Relaxed structures from a DFT study of the etch step (*Si)Ge(OH)3 + H2O(g) → *SiH + Ge(OH)4(g) (H2O breaking the last Ge-Si back bond) on Si(111), with one H on each top Si atom

They can include metastable forms and reference structures, such as a clean host or a free molecule. Learned potentials proposed many of the starting structures, and made any amorphous part.

A slab (GeH22O4Si54), relaxed in r2SCAN+rVV10 with the first 27 atoms held:
81
Lattice="11.531 0 0 -5.7655 9.9861 0 0 0 27.5" pbc="T T F"
H 1.922 1.11 6
H 5.765 1.11 6
H 9.609 1.11 6
H 0 4.438 6
H 3.844 4.438 6
H 7.687 4.438 6
H -1.922 7.767 6
H 1.922 7.767 6
H 5.766 7.767 6
Si 1.922 1.11 7.496
Si 5.765 1.11 7.496
Si 9.609 1.11 7.496
Si 0 4.438 7.496
Si 3.844 4.438 7.496
Si 7.687 4.438 7.496
Si -1.922 7.767 7.496
Si 1.922 7.767 7.496
Si 5.766 7.767 7.496
Si 0 0 8.28
Si 3.844 0 8.28
Si 7.687 0 8.28
Si -1.922 3.329 8.28
Si 1.922 3.329 8.28
Si 5.766 3.329 8.28
Si -3.844 6.657 8.28
Si 0 6.657 8.28
Si 3.844 6.657 8.28
Si 7.69 0.003 10.631
Si 11.529 -0.001 10.631
Si 1.921 3.329 10.631
Si 5.768 3.331 10.631
Si 9.608 3.328 10.63
Si -3.843 6.66 10.626
Si -0.001 6.66 10.625
Si 3.844 6.66 10.632
Si -1.923 9.985 10.626
Si 0 2.22 11.417
Si 3.845 2.216 11.411
Si 7.687 2.219 11.427
Si -1.922 5.549 11.408
Si 5.77 5.55 11.418
Si 1.919 5.551 11.416
Si -3.844 8.877 11.418
Si 0.001 8.878 11.409
Si 3.845 8.878 11.425
Si -0.004 2.219 13.771
Si 3.852 2.207 13.764
Si 7.687 2.222 13.781
Si -1.927 5.548 13.754
Si 1.913 5.558 13.768
Si 5.781 5.557 13.771
Si -3.846 8.869 13.772
Si 0.004 8.881 13.757
Si 3.847 8.875 13.78
Si 1.922 1.107 14.52
Si 5.771 1.104 14.546
Si 9.608 1.109 14.542
Si -0.009 4.44 14.524
Si 3.846 4.438 14.478
Si 7.694 4.441 14.547
Si -1.914 7.766 14.523
Si 1.919 7.775 14.539
Si 5.766 7.768 14.554
H 1.927 1.094 16.022
H 5.758 1.085 16.038
H 9.616 1.113 16.037
H -0.037 4.445 16.019
H 7.721 4.458 16.039
H -1.904 7.757 16.02
H 1.896 7.783 16.032
H 5.778 7.769 16.046
Ge 3.822 4.466 16.852
H 2.251 2.761 17.26
O 5.293 3.639 17.402
O 2.37 3.67 17.556
O 3.794 6.052 17.605
H 0.362 6.289 17.712
H 2.881 6.279 17.874
H 1.189 5.055 18.112
H 5.48 3.851 18.323
O 1.073 6.003 18.293

A slab (GeH22O4Si54), relaxed in r2SCAN+rVV10 with the first 27 atoms held:
81
Lattice="11.531 0 0 -5.7655 9.9861 0 0 0 27.5" pbc="T T F"
H 1.922 1.11 6
H 5.765 1.11 6
H 9.609 1.11 6
H 0 4.438 6
H 3.844 4.438 6
H 7.687 4.438 6
H -1.922 7.767 6
H 1.922 7.767 6
H 5.766 7.767 6
Si 1.922 1.11 7.496
Si 5.765 1.11 7.496
Si 9.609 1.11 7.496
Si 0 4.438 7.496
Si 3.844 4.438 7.496
Si 7.687 4.438 7.496
Si -1.922 7.767 7.496
Si 1.922 7.767 7.496
Si 5.766 7.767 7.496
Si 0 0 8.28
Si 3.844 0 8.28
Si 7.687 0 8.28
Si -1.922 3.329 8.28
Si 1.922 3.329 8.28
Si 5.766 3.329 8.28
Si -3.844 6.657 8.28
Si 0 6.657 8.28
Si 3.844 6.657 8.28
Si 0.001 0 10.63
Si -1.92 3.328 10.628
Si 1.923 3.329 10.632
Si 5.765 3.326 10.63
Si -3.841 6.659 10.627
Si 0.002 6.657 10.627
Si 3.842 6.656 10.632
Si -1.921 9.984 10.629
Si 1.922 9.985 10.629
Si 0.001 2.218 11.417
Si 3.844 2.215 11.42
Si 7.689 2.218 11.413
Si -1.92 5.548 11.409
Si 1.919 5.548 11.424
Si 5.769 5.548 11.411
Si -3.843 8.877 11.418
Si 0 8.875 11.415
Si 3.845 8.876 11.416
Si 0.003 2.219 13.768
Si 3.844 2.205 13.774
Si 7.688 2.213 13.763
Si -1.914 5.549 13.756
Si 5.777 5.546 13.762
Si 1.908 5.553 13.779
Si -3.836 8.881 13.77
Si 0.002 8.874 13.765
Si 3.837 8.875 13.767
Si 1.919 1.11 14.548
Si 5.771 1.103 14.537
Si 9.612 1.109 14.527
Si -0.007 4.432 14.543
Si 3.844 4.438 14.49
Si 7.701 4.434 14.519
Si -1.918 7.763 14.531
Si 1.92 7.77 14.545
Si 5.767 7.769 14.517
H 1.916 1.109 16.041
H 5.788 1.092 16.03
H 9.604 1.111 16.024
H -0.031 4.429 16.035
H 7.718 4.442 16.015
H -1.918 7.757 16.026
H 1.924 7.781 16.037
H 5.764 7.774 16.018
Ge 3.875 4.39 16.874
H 5.443 6.099 17.275
O 2.391 5.185 17.431
O 3.929 2.802 17.619
O 5.307 5.203 17.602
H 7.336 2.584 17.748
H 4.845 2.595 17.896
H 6.513 3.821 18.144
O 6.625 2.873 18.326
H 2.224 4.991 18.36

A slab (GeH22O4Si54), relaxed in r2SCAN+rVV10 with the first 27 atoms held:
81
Lattice="11.531 0 0 -5.7655 9.9861 0 0 0 27.5" pbc="T T F"
H 1.922 1.11 6
H 5.765 1.11 6
H 9.609 1.11 6
H 0 4.438 6
H 3.844 4.438 6
H 7.687 4.438 6
H -1.922 7.767 6
H 1.922 7.767 6
H 5.766 7.767 6
Si 1.922 1.11 7.496
Si 5.765 1.11 7.496
Si 9.609 1.11 7.496
Si 0 4.438 7.496
Si 3.844 4.438 7.496
Si 7.687 4.438 7.496
Si -1.922 7.767 7.496
Si 1.922 7.767 7.496
Si 5.766 7.767 7.496
Si 0 0 8.28
Si 3.844 0 8.28
Si 7.687 0 8.28
Si -1.922 3.329 8.28
Si 1.922 3.329 8.28
Si 5.766 3.329 8.28
Si -3.844 6.657 8.28
Si 0 6.657 8.28
Si 3.844 6.657 8.28
Si -0.001 0 10.629
Si 7.685 -0.001 10.625
Si 1.922 3.328 10.631
Si 5.768 3.333 10.633
Si 9.608 3.328 10.629
Si -3.844 6.657 10.631
Si -0.001 6.656 10.626
Si 3.849 6.656 10.633
Si -1.922 9.983 10.626
Si 0 2.219 11.416
Si 3.846 2.216 11.409
Si 7.687 2.215 11.414
Si -1.921 5.548 11.414
Si 1.922 5.549 11.414
Si 5.771 5.55 11.44
Si -3.844 8.876 11.415
Si 0 8.874 11.41
Si 3.84 8.877 11.409
Si -0.005 2.223 13.769
Si 3.855 2.203 13.762
Si 7.688 2.217 13.762
Si -1.923 5.549 13.762
Si 1.91 5.557 13.767
Si 5.795 5.563 13.807
Si -3.844 8.868 13.766
Si -0.006 8.87 13.757
Si 3.842 8.878 13.755
Si 1.921 1.106 14.511
Si 5.777 1.097 14.534
Si 9.607 1.106 14.528
Si -0.006 4.441 14.535
Si 3.848 4.438 14.476
Si -1.922 7.763 14.537
Si 1.922 7.776 14.529
Si 7.709 4.422 14.55
Si 5.757 7.791 14.551
H 1.926 1.093 16.013
H 5.771 1.077 16.026
H 9.607 1.102 16.023
H -0.009 4.445 16.029
H 7.77 4.38 16.036
H -1.916 7.766 16.031
H 1.911 7.785 16.023
H 5.74 7.857 16.036
Ge 3.763 4.353 16.849
H 2.111 2.737 17.16
O 5.246 3.547 17.447
O 2.368 3.553 17.604
H 6.502 5.162 17.724
O 3.705 5.942 17.654
O 6.649 6.117 17.738
H 5.769 6.451 17.951
H 2.872 6.043 18.127
H 5.095 3.169 18.322

A slab (GeH22O4Si54), relaxed in r2SCAN+rVV10 with the first 27 atoms held:
81
Lattice="11.531 0 0 -5.7655 9.9861 0 0 0 27.5" pbc="T T F"
H 1.922 1.11 6
H 5.765 1.11 6
H 9.609 1.11 6
H 0 4.438 6
H 3.844 4.438 6
H 7.687 4.438 6
H -1.922 7.767 6
H 1.922 7.767 6
H 5.766 7.767 6
Si 1.922 1.11 7.496
Si 5.765 1.11 7.496
Si 9.609 1.11 7.496
Si 0 4.438 7.496
Si 3.844 4.438 7.496
Si 7.687 4.438 7.496
Si -1.922 7.767 7.496
Si 1.922 7.767 7.496
Si 5.766 7.767 7.496
Si 0 0 8.28
Si 3.844 0 8.28
Si 7.687 0 8.28
Si -1.922 3.329 8.28
Si 1.922 3.329 8.28
Si 5.766 3.329 8.28
Si -3.844 6.657 8.28
Si 0 6.657 8.28
Si 3.844 6.657 8.28
Si 0 0 10.629
Si 7.685 0 10.625
Si -1.923 3.329 10.629
Si 1.922 3.329 10.631
Si 5.769 3.334 10.633
Si -3.843 6.658 10.63
Si -0.001 6.657 10.626
Si 3.849 6.657 10.633
Si -1.922 9.983 10.626
Si 0 2.219 11.416
Si 3.847 2.216 11.409
Si 7.688 2.216 11.415
Si -1.92 5.548 11.414
Si 1.922 5.55 11.414
Si 5.771 5.551 11.438
Si -3.843 8.877 11.416
Si 0 8.875 11.409
Si 3.841 8.878 11.41
Si -0.004 2.224 13.769
Si 3.856 2.204 13.761
Si 7.689 2.218 13.765
Si -1.922 5.55 13.763
Si 1.91 5.56 13.767
Si 5.795 5.564 13.803
Si -3.843 8.868 13.767
Si -0.005 8.872 13.756
Si 3.843 8.879 13.757
Si 1.921 1.106 14.511
Si 5.777 1.098 14.535
Si 9.608 1.107 14.528
Si -0.004 4.441 14.535
Si 3.848 4.441 14.474
Si -1.92 7.765 14.536
Si 1.921 7.778 14.531
Si 7.709 4.425 14.55
Si 5.758 7.79 14.55
H 1.927 1.093 16.014
H 5.769 1.075 16.027
H 9.609 1.104 16.024
H -0.005 4.445 16.029
H 7.767 4.39 16.036
H -1.914 7.767 16.03
H 1.91 7.787 16.025
H 5.744 7.852 16.036
Ge 3.781 4.36 16.846
H 2.131 2.747 17.194
O 5.273 3.559 17.43
O 2.404 3.561 17.633
O 3.722 5.962 17.624
H 6.537 5.183 17.752
O 6.667 6.14 17.784
H 5.77 6.457 17.949
H 2.942 6.029 18.186
H 5.118 3.141 18.285
